Relaxed structures: Pnma SrGd2O4(001) on I-43d Sc4C3(110)

2 cells of SrGd2O4(001) on 2 of Sc4C3(110), with [010] along [001]; the film is strained by +4.2% and +1.2% in the plane and −1.4% along its normal. The learned potential PET-MAD placed the film on the substrate, for up to three pairs of terminations. DFT then relaxed up to 6 Å on each side of the interface, with the rest of the substrate held and the rest of the film rigid, and the same atoms of each slab alone.

The interface (54 C, 32 Gd, 64 O, 72 Sc and 16 Sr atoms), relaxed in r2SCAN+rVV10:
238
Lattice="4.1534 5.8738 0 -8.3068 5.8738 0 0 0 60.48" pbc="T T F"
Sc -2.844 3.033 7.03
Sc -4.921 8.907 7.03
Sc -5.584 5.035 7.391
Sc 0.646 5.035 7.391
C -0.816 3.442 7.512
C -2.892 9.315 7.512
C -5.887 7.149 8.17
C 0.343 7.149 8.17
C -3.681 4.554 8.565
C 2.549 4.554 8.565
Sc -8.104 6.019 8.808
Sc -1.874 6.019 8.808
Sc 1.414 2.843 9.397
Sc -0.663 8.717 9.397
Sc -1.598 3.063 9.498
Sc -3.675 8.937 9.498
Sc -4.972 6.176 9.95
Sc 1.259 6.176 9.95
C -6.831 4.885 10.278
C -0.601 4.885 10.278
C -0.565 1.365 10.594
C -2.642 7.239 10.594
C -5.715 8.434 11.335
C 0.515 8.434 11.335
Sc -2.888 4.703 11.502
Sc -4.965 10.576 11.502
Sc -7.077 6.736 11.943
Sc -0.847 6.736 11.943
Sc 0.237 3.838 12.013
Sc -1.839 9.712 12.013
Sc -1.868 1.763 12.485
Sc -3.945 7.637 12.485
C -4.673 5.507 12.61
C 1.558 5.507 12.61
C -1.557 4.405 13.246
C -3.634 10.279 13.246
C 0.519 1.836 13.882
C -1.557 7.709 13.882
Sc -3.945 3.232 14.007
Sc 2.285 3.232 14.007
Sc -5.817 5.874 14.518
Sc -2.702 5.874 14.518
Sc 0.413 5.874 14.518
Sc 3.528 5.874 14.518
Sc -0.83 3.232 15.028
Sc -2.906 9.106 15.028
C -2.596 1.836 15.154
C -4.673 7.709 15.154
C -4.673 4.405 15.789
C 1.558 4.405 15.789
C -7.788 5.507 16.425
C -1.558 5.507 16.425
Sc 1.247 1.763 16.55
Sc -0.83 7.637 16.55
Sc -2.906 3.816 17.061
Sc -3.945 6.753 17.061
Sc 2.285 6.753 17.061
Sc -4.983 9.689 17.061
Sc -6.022 4.7 17.572
Sc 0.208 4.7 17.572
C -0.519 2.57 17.697
C -2.596 8.444 17.697
C -5.711 7.342 18.333
C 0.519 7.342 18.333
C -3.634 4.772 18.969
C 2.596 4.772 18.969
Sc 0.209 0.295 19.094
Sc -1.868 6.169 19.094
Sc -1.664 2.937 19.605
Sc 1.451 2.937 19.605
Sc -3.741 8.811 19.605
Sc -0.625 8.811 19.605
Sc -4.983 6.169 20.115
Sc 1.247 6.169 20.115
C -6.749 4.772 20.24
C -0.519 4.772 20.24
C -0.519 1.468 20.876
C -2.596 7.342 20.876
C -3.634 2.57 21.512
C -5.711 8.444 21.512
Sc -2.906 4.7 21.637
Sc 3.324 4.7 21.637
Sc 0.208 3.816 22.148
Sc -7.06 6.753 22.148
Sc -0.83 6.753 22.148
Sc -1.868 9.689 22.148
Sc -1.868 1.763 22.659
Sc -3.945 7.637 22.659
C -4.673 5.507 22.784
C 1.558 5.507 22.784
C -1.557 4.405 23.42
C -3.634 10.279 23.42
C 0.519 1.836 24.056
Sc -3.971 3.239 24.11
C -1.557 7.709 24.056
Sc -6.003 9.108 24.23
Sc -5.821 5.844 24.71
Sc -2.708 5.901 24.669
Sc 0.42 5.868 24.713
Sc 3.525 5.892 24.7
Sc -0.783 3.179 25.17
Sc -2.962 9.147 25.189
C 1.53 7.724 25.285
C -4.667 7.671 25.351
C -4.773 4.297 25.984
C 1.575 4.445 26.06
C -7.626 5.441 26.398
C -1.667 5.591 26.625
Sc -0.929 7.78 26.62
Sc -6.952 7.609 26.69
Sc -2.896 3.695 26.92
Sc -3.848 6.691 27.321
Sc 2.102 6.823 27.299
Sc -4.846 9.918 27.331
C -0.565 2.488 27.669
Sc 0.177 4.468 27.868
Sc -6.123 4.714 27.858
C -1.918 5.38 28.102
C -2.819 8.484 28.078
C 0.531 7.955 28.39
C -5.832 6.988 28.575
Sc 0.259 1.007 29.234
Sc -1.282 7.311 29.345
C 3.318 4.862 29.437
Sc -2.219 3.616 29.517
Sc -4.558 8.469 29.688
O -2.677 4.344 31.334
O -0.753 7.364 31.278
Sr 1.352 5.805 31.353
O -4.091 7.859 31.64
Sr -0.696 3.073 32.427
Gd -4.417 3.384 32.437
O -6.127 4.792 32.361
Gd -4.092 10.095 32.425
Gd -2.376 6.362 32.497
Gd -6.101 6.991 32.505
O -0.102 0.644 32.736
O 1.871 3.543 32.741
O -2.752 2.354 33.633
O -0.701 5.247 33.597
O -3.777 5.357 34.026
O -1.748 8.112 33.984
O -4.243 10.052 34.642
O -6.262 7.135 34.674
Gd -0.329 0.654 35.047
Gd 1.77 3.627 35.017
Gd -0.023 7.008 35.047
Gd -2.19 4.15 35.192
Sr -5.875 4.573 35.377
Sr -3.788 7.548 35.526
O -0.354 2.873 35.77
O 1.76 5.808 35.864
O -3.681 2.962 36.313
O -1.511 5.912 36.357
O -7.843 5.967 37.067
O -5.766 8.904 37.067
O -4.545 5.832 37.512
O -2.469 8.769 37.512
Sr -1.718 1.659 37.866
Sr 0.358 4.596 37.866
Gd -4.495 3.538 38.307
Gd -2.418 6.475 38.307
Gd -6.323 7.085 38.28
Gd -4.246 10.022 38.28
O -2.197 4.201 38.681
O -0.12 7.138 38.681
O 0.32 2.345 39.38
O 2.397 5.282 39.38
O -6.923 5.366 39.874
O -4.847 8.303 39.874
O -4.41 3.504 40.572
O -2.334 6.441 40.572
Gd -2.112 4.166 40.946
Gd -0.035 7.103 40.946
Gd -0.283 0.621 40.973
Gd 1.794 3.558 40.973
Sr -4.884 6.054 41.388
Sr -2.807 8.991 41.388
O -2.061 1.876 41.74
O 0.016 4.813 41.74
O -7.07 7.615 42.187
O -4.993 10.552 42.187
O -2.919 4.681 42.973
O -0.842 7.617 42.973
O -6.214 4.814 43.425
O -4.137 7.751 43.425
Sr -0.729 3.118 43.775
Sr 1.347 6.055 43.775
Gd -4.435 3.558 44.19
Gd -2.359 6.495 44.19
Gd -6.264 7.103 44.216
Gd -4.188 10.04 44.216
O -0.256 0.569 44.591
O 1.82 3.505 44.591
O -2.77 2.427 45.287
O -0.693 5.364 45.287
O -3.833 5.28 45.782
O -1.756 8.216 45.782
O -6.349 7.139 46.48
O -4.273 10.076 46.48
Gd -0.34 0.604 46.855
Gd 1.737 3.541 46.855
Gd -2.169 4.148 46.881
Gd -0.093 7.085 46.881
Sr -5.873 4.591 47.296
Sr -3.797 7.528 47.296
O -0.391 2.894 47.651
O 1.686 5.831 47.651
O -3.691 3.031 48.093
O -1.615 5.968 48.093
O -7.843 5.967 48.884
O -5.766 8.904 48.884
O -4.492 5.799 49.332
O -2.415 8.736 49.332
Sr -1.658 1.604 49.759
Sr 0.419 4.541 49.759
Gd -6.309 7.086 50.019
Gd -4.232 10.023 50.019
Gd -4.487 3.589 50.108
Gd -2.411 6.526 50.108
O -2.201 4.179 50.474
O -0.124 7.115 50.474
O 0.409 2.338 51.073
O 2.485 5.275 51.073
O -6.787 5.222 51.492
O -4.71 8.159 51.492
O -4.379 3.509 52.481
O -2.303 6.446 52.481
Gd -1.94 4.001 52.569
Gd 0.137 6.938 52.569
Gd -0.158 0.536 52.753
Gd 1.919 3.473 52.753
O -2 1.839 52.903
O 0.077 4.776 52.903
Sr -4.894 6.085 52.901
Sr -2.818 9.022 52.901
O -6.713 7.375 53.654
O -4.636 10.311 53.654

The strained slab of Pnma SrGd2O4(001) alone (32 Gd, 64 O and 16 Sr atoms), relaxed in r2SCAN+rVV10:
112
Lattice="4.1534 5.8738 0 -8.3068 5.8738 0 0 0 35.84" pbc="T T F"
O -2.457 4.349 6.796
O -0.38 7.286 6.796
O -6.065 4.698 7.465
O -3.988 7.635 7.467
Sr -0.654 3.073 7.558
Sr 1.423 6.01 7.558
Gd -4.234 3.402 7.709
Gd -2.157 6.339 7.709
Gd -6.016 6.866 7.847
Gd -3.94 9.803 7.847
O -0.148 0.511 7.945
O 1.929 3.448 7.944
O -2.529 2.196 8.983
O -0.452 5.134 8.983
O -3.682 5.218 9.4
O -1.605 8.155 9.4
O -6.25 7.029 9.977
O -4.173 9.966 9.977
Gd -0.271 0.597 10.344
Gd 1.806 3.533 10.344
Gd -2.066 4.074 10.474
Gd 0.01 7.011 10.474
Sr -5.77 4.497 10.748
Sr -3.693 7.433 10.748
O -0.245 2.782 11.142
O 1.832 5.719 11.142
O -3.517 2.897 11.678
O -1.441 5.835 11.678
O -7.775 5.902 12.381
O -5.698 8.838 12.381
O -4.477 5.766 12.825
O -2.401 8.703 12.825
Sr -1.65 1.593 13.18
Sr 0.426 4.53 13.18
Gd -4.427 3.472 13.621
Gd -2.35 6.409 13.621
Gd -6.255 7.02 13.594
Gd -4.178 9.957 13.594
O -2.129 4.136 13.995
O -0.052 7.073 13.995
O 0.388 2.279 14.694
O 2.465 5.216 14.694
O -6.855 5.301 15.188
O -4.779 8.238 15.188
O -4.342 3.439 15.885
O -2.266 6.376 15.885
Gd -0.215 0.556 16.286
Gd 1.862 3.493 16.286
Gd -2.044 4.101 16.26
Gd 0.032 7.038 16.26
Sr -4.816 5.989 16.702
Sr -2.739 8.926 16.702
O -1.993 1.81 17.054
O 0.084 4.747 17.054
O -7.002 7.55 17.501
O -4.925 10.486 17.501
O -2.851 4.615 18.287
O -0.774 7.552 18.287
O -6.146 4.749 18.739
O -4.069 7.686 18.739
Sr -0.662 3.053 19.089
Sr 1.415 5.99 19.089
Gd -4.367 3.493 19.503
Gd -2.291 6.43 19.503
Gd -6.196 7.038 19.53
Gd -4.12 9.975 19.53
O -0.189 0.503 19.904
O 1.888 3.44 19.904
O -2.702 2.362 20.6
O -0.625 5.299 20.6
O -3.765 5.214 21.096
O -1.688 8.151 21.096
O -6.281 7.074 21.794
O -4.205 10.011 21.794
Gd -0.272 0.539 22.168
Gd 1.804 3.476 22.168
Gd -2.101 4.083 22.195
Gd -0.025 7.02 22.195
Sr -5.805 4.526 22.61
Sr -3.729 7.463 22.61
O -0.323 2.829 22.965
O 1.753 5.766 22.965
O -3.624 2.966 23.407
O -1.547 5.903 23.407
O -7.775 5.902 24.198
O -5.698 8.838 24.198
O -4.424 5.733 24.646
O -2.347 8.67 24.646
Sr -1.59 1.539 25.073
Sr 0.487 4.476 25.073
Gd -6.241 7.021 25.332
Gd -4.165 9.958 25.332
Gd -4.419 3.523 25.421
Gd -2.343 6.46 25.421
O -2.133 4.113 25.788
O -0.056 7.05 25.788
O 0.476 2.273 26.387
O 2.553 5.21 26.387
O -6.719 5.157 26.806
O -4.643 8.093 26.806
O -4.311 3.444 27.794
O -2.235 6.381 27.794
Gd -1.872 3.936 27.883
Gd 0.204 6.873 27.883
Gd -0.09 0.471 28.067
Gd 1.987 3.408 28.067
O -1.932 1.774 28.217
O 0.145 4.711 28.217
Sr -4.827 6.02 28.215
Sr -2.75 8.957 28.215
O -6.645 7.309 28.968
O -4.569 10.246 28.968
